Relaxed surfaces of MnCoP4 (P21212)

Miller indices refer to the conventional cell with roughly a = 5.0 Å, b = 5.7 Å, c = 5.5 Å. A slab's termination, or an adsorbate's site, needn't be the most stable one. Unless it was free, the lattice is the bulk crystal's, which may come from another functional.

A (102) slab (10 Co, 10 Mn and 40 P atoms), relaxed in r2SCAN:
60
Lattice="5.6625 0 0 0 11.3174 0 0 0 24.6914" pbc="T T F"
P 3.624 2.247 7.246
P 4.916 5.081 7.247
P 3.616 7.871 7.238
P 4.886 10.703 7.314
Mn 2.891 0.176 7.608
Mn 5.601 3.052 7.625
Co 2.904 5.873 7.666
Co 5.619 8.671 7.659
P 0.762 0.953 7.833
P 2.082 3.795 7.813
P 0.765 6.617 7.826
P 2.102 9.419 7.797
P 3.568 0.9 9.534
P 4.899 3.754 9.552
P 3.571 6.582 9.583
P 4.92 9.394 9.562
Mn 5.657 7.298 9.938
Co 0.014 1.63 9.964
Mn 2.81 4.454 9.99
Co 2.81 10.128 9.956
P 2.102 2.399 10.344
P 0.745 5.221 10.341
P 2.068 8.045 10.37
P 0.729 10.882 10.372
P 4.936 2.405 11.932
P 3.543 5.239 11.929
P 4.912 8.081 11.932
P 3.565 10.907 11.95
Mn 5.653 0.334 12.327
Co 2.824 3.156 12.341
Co 5.656 5.991 12.351
Mn 2.822 8.813 12.365
P 0.734 9.557 12.742
P 2.08 1.065 12.759
P 0.711 3.908 12.763
P 2.105 6.742 12.759
P 4.899 1.102 14.321
P 4.933 6.748 14.347
P 3.56 9.582 14.319
P 3.576 3.926 14.35
Mn 5.642 4.693 14.701
Co 2.845 7.516 14.727
Co 5.642 10.336 14.736
Mn 2.826 1.849 14.753
P 0.74 2.564 15.108
P 2.067 5.392 15.139
P 2.089 11.07 15.129
P 0.737 8.247 15.157
P 3.596 2.53 16.866
P 4.913 5.352 16.879
P 3.593 8.194 16.858
P 4.933 11.045 16.895
Co 2.788 0.476 17.032
Co 0.073 3.274 17.025
Mn 2.77 6.095 17.067
Mn 0.06 8.971 17.083
P 2.085 4.066 17.445
P 0.792 6.9 17.446
P 2.055 9.761 17.378
P 0.785 1.276 17.453

A (001) slab (8 Co, 8 Mn and 32 P atoms), relaxed in r2SCAN with the first 18 atoms held:
48
Lattice="5.6625 0 0 0 9.9127 0 0 0 25.2279" pbc="T T F"
P 4.94 1.624 11.265
Co 2.831 2.478 11.253
P 0.722 3.333 11.265
P 4.94 6.58 11.265
Co 2.831 7.435 11.253
P 0.722 8.289 11.265
Mn 0 0 12.601
P 2.075 0.832 12.627
P 3.588 4.125 12.627
Mn 0 4.956 12.601
P 2.075 5.788 12.627
P 3.588 9.081 12.627
P 4.906 1.646 13.976
Mn 2.831 2.478 14.002
P 0.756 3.31 13.976
P 4.906 6.603 13.976
Mn 2.831 7.435 14.002
P 0.756 8.266 13.976
Mn 0 0 7.156
P 2.059 0.81 7.184
P 3.604 9.103 7.184
P 4.923 1.626 8.405
P 0.74 8.286 8.405
Mn 2.775 2.396 8.58
Mn 2.888 7.517 8.58
P 0.813 3.255 8.664
P 4.849 6.658 8.664
P 3.541 4.104 9.756
P 2.122 5.809 9.756
Co 0 0 9.911
P 2.091 0.845 9.915
Co 0 4.956 9.855
P 3.571 9.067 9.915
P 3.57 4.121 15.313
Co 0 4.956 15.334
P 2.093 5.792 15.313
Co 0 0 15.397
P 2.116 0.859 15.44
P 3.547 9.053 15.44
P 4.846 1.663 16.594
Co 2.873 2.562 16.634
Co 2.789 7.351 16.634
P 0.817 8.25 16.594
P 0.715 3.308 16.803
P 4.948 6.605 16.803
P 3.607 4.15 17.967
Mn 0 4.956 18.035
P 2.055 5.762 17.967

A (010) slab (4 Co, 4 Mn and 16 P atoms), relaxed in r2SCAN:
24
Lattice="4.9564 0 0 0 5.4609 0 0 0 24.2863" pbc="T T F"
P 1.597 0.746 7.074
P 1.627 3.325 7.128
Mn 0.065 4.753 7.971
Co 0.025 2.038 8.064
P 3.293 0.645 8.592
P 3.314 3.43 8.592
P 0.861 2.034 10.039
P 0.837 4.777 9.974
Mn 2.472 0.692 10.721
Co 2.481 3.413 10.737
P 4.087 2.034 11.444
P 4.124 4.779 11.479
P 1.646 0.682 12.808
P 1.609 3.427 12.842
Co 0.002 2.048 13.549
Mn 4.95 4.769 13.565
P 3.339 3.427 14.248
P 3.315 0.684 14.312
P 0.835 2.031 15.694
P 0.814 4.816 15.694
Co 2.503 3.423 16.222
Mn 2.543 0.708 16.316
P 4.105 2.136 17.158
P 4.075 4.715 17.213

A (101) slab (6 Co, 6 Mn and 24 P atoms), relaxed in r2SCAN:
36
Lattice="5.6625 0 0 0 7.3747 0 0 0 25.5932" pbc="T T F"
P 3.661 7.069 7.407
Mn 5.612 0.677 7.799
P 4.908 2.642 8.096
P 2.087 1.09 8.409
Co 2.901 3.222 8.766
P 3.594 5.357 8.878
P 0.752 3.897 9.145
Co 5.633 5.88 9.661
P 4.937 0.609 9.885
P 2.076 6.459 10.153
Mn 2.823 1.131 10.571
P 3.567 3.235 10.833
P 0.749 1.762 11.115
Mn 5.65 3.834 11.394
P 4.911 5.934 11.678
P 2.078 4.387 12.063
Co 2.812 6.508 12.313
P 3.535 1.236 12.652
P 0.704 7.092 12.942
Co 5.643 1.82 13.28
P 4.909 3.941 13.53
P 2.08 2.394 13.916
Mn 2.819 4.494 14.199
P 3.58 6.565 14.478
P 0.735 5.092 14.76
Mn 5.654 7.196 15.022
P 4.907 1.869 15.441
P 2.106 0.344 15.709
Co 2.802 2.448 15.933
P 3.583 4.431 16.448
P 0.762 2.971 16.716
Co 0.07 5.106 16.827
P 4.919 7.238 17.184
P 2.077 5.685 17.498
Mn 2.781 0.276 17.794
P 0.83 1.258 18.186
